Relaxed structures from a DFT study of N on O's site next to a vacancy of O in HfZrO4 (Pc); polar orthorhombic phase, Hf and Zr in alternate (001) planes, on the O site with 2 Hf at 2.04 to 2.14 Å and 1 Zr at 2.17 Å and the O site with 2 Zr at 2.03 to 2.16 Å and 1 Hf at 2.13 Å

They can include metastable forms, forms that only their symmetry keeps from distorting, and reference structures, such as a clean host or a free molecule. Many lattices were held, and may come from another functional. Learned potentials proposed many of the starting structures, and made any amorphous part.

A supercell with the defect (24 Hf, 1 N, 94 O and 24 Zr atoms, charge +3), relaxed in r2SCAN:
143
Lattice="-5.2731 -10.1022 5.0861 -5.25 5.0511 -10.1482 5.2808 -5.0511 -10.1641" pbc="T T T"
Zr -0.146 -1.25 -17.744
O -1.318 -4.77 -16.512
O -1.386 0.175 -16.474
O -0.689 -2.192 -15.906
Hf -2.446 -6.021 -15.253
Hf 0.234 -3.872 -15.209
Hf -2.436 -1.176 -15.222
N -3.219 -7.869 -14.431
O -3.812 -0.185 -13.953
O -1.178 0.178 -13.962
O -3.808 -5.204 -13.907
O -1.177 -5.088 -13.938
O -4.43 -7.838 -13.521
O -4.554 -2.855 -13.42
O 0.719 -2.904 -13.392
O -1.891 -2.216 -13.445
Zr -2.8 -9.096 -12.67
Zr 2.547 -3.838 -12.673
Zr -0.118 -1.175 -12.692
Zr -2.768 1.192 -12.693
Zr 0.04 -6.17 -12.57
Zr -5.437 -6.111 -12.645
Zr -2.77 -3.82 -12.62
O -4.024 -10.303 -11.407
O -1.391 -9.959 -11.406
O -4.03 -5.207 -11.368
O 1.284 -5.177 -11.354
O -1.368 -4.87 -11.404
O 3.881 -4.876 -11.389
O -4.024 -0.165 -11.392
O -1.384 0.203 -11.409
O -3.365 -7.882 -10.987
O -0.8 -7.311 -11.03
O -5.979 -7.266 -10.92
O -3.343 -2.828 -10.856
O 1.969 -2.83 -10.857
O -5.977 -2.174 -10.867
O -0.708 -2.183 -10.877
O -3.38 2.259 -10.904
Hf 0.169 -8.93 -10.172
Hf -2.458 -6.23 -10.154
Hf -2.429 -11.298 -10.136
Hf -5.077 -8.933 -10.15
Hf 2.824 -6.228 -10.14
Hf -5.065 -3.832 -10.124
Hf 0.197 -3.818 -10.108
Hf -2.43 -1.141 -10.141
Hf -5.077 1.175 -10.142
O -3.812 -10.294 -8.892
O -1.188 -9.916 -8.898
O -3.808 -5.225 -8.871
O 1.457 -5.228 -8.869
O -6.439 -4.886 -8.907
O -1.175 -4.867 -8.892
O 4.073 -4.862 -8.858
O -3.826 -0.202 -8.869
O -6.466 0.17 -8.893
O -1.186 0.196 -8.881
O -4.524 -7.925 -8.388
O 0.719 -7.912 -8.399
O -7.167 -7.231 -8.364
O -1.898 -7.247 -8.406
O 3.344 -7.235 -8.368
O -1.915 -2.177 -8.357
O -1.888 -12.273 -8.346
O -4.579 -2.878 -8.313
O 0.738 -2.855 -8.338
O -7.194 -2.173 -8.345
O -4.574 2.11 -8.309
Zr 2.485 -8.91 -7.653
Zr -7.944 -3.957 -7.749
Zr -0.125 -11.293 -7.643
Zr -2.753 -8.925 -7.612
Zr -5.375 -6.264 -7.6
Zr -0.139 -6.224 -7.617
Zr -2.773 -3.856 -7.598
Zr 2.499 -3.865 -7.6
Zr -5.417 -1.164 -7.604
Zr -0.146 -1.172 -7.603
Zr -2.772 1.175 -7.601
O -4.009 -10.289 -6.336
O 1.29 -10.339 -6.335
O -1.354 -9.932 -6.333
O -4.042 -5.233 -6.321
O 1.231 -5.247 -6.324
O -9.241 -5.037 -6.327
O -6.671 -4.865 -6.347
O -1.413 -4.868 -6.332
O -4.039 -0.219 -6.288
O -1.398 0.19 -6.31
O -0.593 -12.32 -5.802
O -3.357 -7.893 -5.82
O 1.914 -7.926 -5.816
O -0.733 -7.25 -5.805
O -5.99 -7.248 -5.786
O 1.902 -2.861 -5.807
O -3.427 -2.823 -5.784
O -6.259 -2.263 -5.791
O -0.747 -2.216 -5.804
O -3.358 2.181 -5.773
Hf -2.412 -11.265 -5.064
Hf -5.07 -8.937 -5.081
Hf 0.184 -8.887 -5.076
Hf -7.709 -6.222 -5.066
Hf -2.469 -6.214 -5.073
Hf -5.124 -3.869 -5.097
Hf 0.172 -3.885 -5.079
Hf -2.441 -1.177 -5.063
Hf 0.119 -14.047 -5.038
O -3.808 -10.293 -3.815
O -1.2 -9.869 -3.804
O -9.185 -5.371 -3.767
O -3.866 -5.206 -3.814
O -6.49 -4.863 -3.796
O -1.215 -4.849 -3.815
O -3.773 -0.158 -3.766
O -1.156 0.181 -3.779
O -1.837 -12.291 -3.288
O -4.562 -7.931 -3.278
O -7.206 -7.222 -3.254
O -1.949 -7.194 -3.261
O 0.692 -2.873 -3.28
O -4.71 -2.833 -3.309
O -1.947 -2.161 -3.244
Zr -2.798 -8.891 -2.533
Zr -5.409 -6.252 -2.53
Zr -0.158 -6.208 -2.537
Zr -2.805 -3.866 -2.548
Zr -0.135 -1.194 -2.511
O -1.406 -9.903 -1.255
O -4.049 -5.219 -1.252
O -1.428 -4.824 -1.261
O -4.042 -10.286 -1.25
O -3.43 -2.778 -0.788
O -3.358 -7.91 -0.696
O -5.979 -7.262 -0.695
O -0.717 -2.172 -0.69
Hf -2.452 -11.316 -0.025
Hf -5.085 -8.939 0.021
Hf -2.46 -6.216 -0.01
O -3.814 -10.329 1.251
O -3.848 -5.232 1.259
O -4.503 -7.95 1.88
